Relaxed surfaces of AcPdTl (Pnma)

Miller indices refer to the conventional cell with roughly a = 7.6 Å, b = 4.7 Å, c = 8.8 Å. A slab's termination, or an adsorbate's site, needn't be the most stable one. Unless it was free, the lattice is the bulk crystal's, which may come from another functional.

A (210) slab with C added as an adsorbate (12 Ac, 1 C, 12 Pd and 12 Tl atoms), relaxed in RPBE with the first 20 atoms held:
37
Lattice="9.07 0 0 0 12.2806 0 0 0 23.3084" pbc="T T F"
Tl 5.01 6.11 7.041
Tl 8.595 12.25 7.041
Pd 5.699 0.576 7.083
Ac 7.32 3.393 7.119
Pd 7.906 6.717 7.083
Ac 6.285 9.533 7.119
Tl 3.838 2.905 7.25
Tl 0.697 9.045 7.25
Ac 1.686 5.705 7.916
Ac 2.849 11.845 7.916
Pd 1.051 2.36 8.165
Pd 3.484 8.5 8.165
Pd 5.675 3.972 9.71
Pd 7.93 10.112 9.71
Ac 6.248 0.723 10.001
Ac 7.357 6.863 10.001
Tl 0.528 0.155 10.43
Tl 8.542 3.504 10.378
Tl 4.007 6.295 10.43
Tl 5.063 9.644 10.378
Ac 1.719 9.042 10.801
Ac 2.833 2.964 10.926
Pd 1.087 5.848 11.068
Pd 3.389 11.924 11.097
Pd 5.678 7.472 12.595
Pd 7.98 1.231 12.657
Ac 6.151 4.129 12.925
Ac 7.408 10.181 12.873
C 3.638 4.091 13.135
Tl 8.435 6.849 13.495
Ac 1.711 0.079 13.722
Tl 5.275 0.606 13.712
Pd 1.171 9.183 13.737
Tl 4.087 9.73 13.714
Ac 2.838 6.341 13.766
Tl 0.431 3.529 13.962
Pd 3.257 2.51 14.295

A (210) slab (12 Ac, 12 Pd and 12 Tl atoms), relaxed in RPBE with the first 20 atoms held:
36
Lattice="9.07 0 0 0 12.2806 0 0 0 23.3084" pbc="T T F"
Tl 5.01 6.11 7.041
Tl 8.595 12.25 7.041
Pd 5.699 0.576 7.083
Ac 7.32 3.393 7.119
Pd 7.906 6.717 7.083
Ac 6.285 9.533 7.119
Tl 3.838 2.905 7.25
Tl 0.697 9.045 7.25
Ac 1.686 5.705 7.916
Ac 2.849 11.845 7.916
Pd 1.051 2.36 8.165
Pd 3.484 8.5 8.165
Pd 5.675 3.972 9.71
Pd 7.93 10.112 9.71
Ac 6.248 0.723 10.001
Ac 7.357 6.863 10.001
Tl 0.528 0.155 10.43
Tl 8.542 3.504 10.378
Tl 4.007 6.295 10.43
Tl 5.063 9.644 10.378
Ac 2.825 2.939 10.807
Ac 1.71 9.076 10.81
Pd 1.142 5.826 11.096
Pd 3.393 11.967 11.096
Pd 8.017 1.299 12.64
Pd 5.592 7.436 12.64
Ac 6.222 4.087 12.896
Ac 7.384 10.228 12.897
Tl 5.23 0.75 13.558
Tl 8.378 6.89 13.557
Ac 1.751 0.26 13.687
Pd 3.378 3.084 13.726
Ac 2.786 6.4 13.685
Pd 1.162 9.222 13.727
Tl 0.481 3.685 13.757
Tl 4.057 9.824 13.755

A (210) slab with CH3 added as an adsorbate (12 Ac, 1 C, 3 H, 12 Pd and 12 Tl atoms), relaxed in RPBE with the first 20 atoms held:
40
Lattice="9.07 0 0 0 12.2806 0 0 0 23.3084" pbc="T T F"
Tl 5.01 6.11 7.041
Tl 8.595 12.25 7.041
Pd 5.699 0.576 7.083
Ac 7.32 3.393 7.119
Pd 7.906 6.717 7.083
Ac 6.285 9.533 7.119
Tl 3.838 2.905 7.25
Tl 0.697 9.045 7.25
Ac 1.686 5.705 7.916
Ac 2.849 11.845 7.916
Pd 1.051 2.36 8.165
Pd 3.484 8.5 8.165
Pd 5.675 3.972 9.71
Pd 7.93 10.112 9.71
Ac 6.248 0.723 10.001
Ac 7.357 6.863 10.001
Tl 0.528 0.155 10.43
Tl 8.542 3.504 10.378
Tl 4.007 6.295 10.43
Tl 5.063 9.644 10.378
Ac 2.834 2.936 10.779
Ac 1.73 9.057 10.831
Pd 1.164 5.825 11.064
Pd 3.39 11.949 11.08
Pd 5.674 7.545 12.529
Pd 8.022 1.35 12.638
Ac 7.428 10.255 12.885
Ac 6.165 4.172 13.132
Tl 5.247 0.745 13.524
Tl 8.507 6.929 13.458
Ac 1.736 0.294 13.688
Pd 3.277 2.93 13.691
Tl 0.488 3.76 13.724
Pd 1.217 9.283 13.743
Tl 4.093 9.876 13.75
Ac 3.018 6.385 13.815
C 4.858 5.266 15.521
H 5.119 6.298 15.848
H 5.663 4.642 15.958
H 3.968 4.954 16.113

A (210) slab with CH3 added as an adsorbate (12 Ac, 1 C, 3 H, 12 Pd and 12 Tl atoms), relaxed in RPBE with the first 20 atoms held:
40
Lattice="9.07 0 0 0 12.2806 0 0 0 23.3084" pbc="T T F"
Tl 5.01 6.11 7.041
Tl 8.595 12.25 7.041
Pd 5.699 0.576 7.083
Ac 7.32 3.393 7.119
Pd 7.906 6.717 7.083
Ac 6.285 9.533 7.119
Tl 3.838 2.905 7.25
Tl 0.697 9.045 7.25
Ac 1.686 5.705 7.916
Ac 2.849 11.845 7.916
Pd 1.051 2.36 8.165
Pd 3.484 8.5 8.165
Pd 5.675 3.972 9.71
Pd 7.93 10.112 9.71
Ac 6.248 0.723 10.001
Ac 7.357 6.863 10.001
Tl 0.528 0.155 10.43
Tl 8.542 3.504 10.378
Tl 4.007 6.295 10.43
Tl 5.063 9.644 10.378
Ac 2.833 2.934 10.838
Ac 1.715 9.066 10.81
Pd 1.15 5.83 11.087
Pd 3.382 11.958 11.076
Pd 8.001 1.344 12.634
Pd 5.621 7.516 12.581
Ac 7.407 10.256 12.889
Ac 6.201 4.143 12.993
Tl 5.181 0.791 13.483
Tl 8.434 6.923 13.499
Ac 1.735 0.36 13.691
Tl 0.498 3.734 13.693
Ac 2.876 6.43 13.748
Pd 1.186 9.271 13.73
Pd 3.39 3.226 13.845
Tl 4.063 9.89 13.751
H 5.109 5.62 15.345
C 4.504 4.682 15.428
H 5.157 3.974 15.967
H 3.702 4.91 16.157
